Relaxed point defects in BaSrTiPdO6 (F-43m)

Each is one defect in a periodic cell, named by the atoms that it adds and removes. Nearby atoms may have rearranged, and its site needn't be the most stable one. Unless it was free, the lattice is the bulk crystal's, which may come from another functional.

One O vacancy (Ba8O47Pd8Sr8Ti8), relaxed in r2SCAN:
79
Lattice="-7.9189 7.9189 0 7.9189 0 7.9189 0 7.9189 -7.9189" pbc="T T T"
O 0.112 7.896 -6.009
O -3.963 11.872 -5.957
Sr -2.06 9.954 -5.883
Sr -5.942 13.782 -5.864
O 0.003 5.916 -3.965
O -2.004 7.914 -3.956
Pd 0.003 7.921 -3.971
O -3.963 9.881 -3.966
O -0.025 9.923 -3.968
O -5.967 11.878 -3.959
Pd -3.97 11.878 -3.959
O -1.971 11.878 -3.959
Ti -0.023 11.878 -3.959
O -3.963 13.876 -3.953
O 1.994 7.939 -3.918
Sr -5.942 9.974 -2.055
O 0.003 3.954 -2.003
Ba 1.978 5.952 -1.967
O -4.064 7.931 -2.022
O 0.023 7.927 -1.985
O 3.97 7.917 -2.004
Ba -2.003 9.869 -1.95
Sr 1.975 9.875 -1.956
O -3.963 11.885 -1.962
O -0.025 11.887 -2.005
Sr -2.06 13.802 -2.036
Sr -1.992 5.97 -1.949
O 0.112 1.91 -0.022
Pd 0.003 3.948 0.002
Ti 3.932 3.931 0.008
O -2.004 3.963 -0.005
O 1.994 4.001 0.02
O -4.064 5.897 0.012
O 0.023 5.934 0.008
O 3.97 5.915 -0.002
Pd -4.163 7.919 0
O -1.796 7.919 0
Ti -0.033 7.919 0
O 1.999 7.919 0
Pd 3.939 7.919 0
O 5.961 7.919 0
Ti 7.728 7.919 0
O -4.064 9.941 -0.012
O 0.023 9.904 -0.008
O 3.97 9.923 0.002
O 1.994 11.836 -0.02
O -2.004 11.875 0.005
Pd 0.003 11.89 -0.002
O 0.112 13.927 0.022
Sr -1.992 9.868 1.949
Ba 1.97 2.015 2.015
O -0.025 3.951 2.005
O 3.965 3.955 1.963
Ba 5.914 5.92 1.999
Ba -2.003 5.969 1.95
Sr 1.975 5.963 1.956
O -4.064 7.907 2.022
O 0.023 7.911 1.985
O 3.97 7.921 2.004
Ba 1.978 9.886 1.967
O 0.003 11.883 2.003
Ti 3.932 0.008 3.931
O 1.994 7.899 3.918
O 3.965 1.963 3.955
O 1.951 3.959 3.959
Pd 3.954 3.959 3.959
O 5.958 3.959 3.959
Ti 7.894 3.959 3.959
O -0.025 5.914 3.968
O 3.965 5.956 3.963
O -2.004 7.924 3.956
Pd 0.003 7.917 3.971
Ti 3.932 7.911 3.987
O 0.003 9.922 3.965
Ba 5.914 1.999 5.92
Ba 1.97 5.904 5.904
O 3.965 3.963 5.956
O 0.112 7.941 6.009
Ti 3.932 3.987 7.911
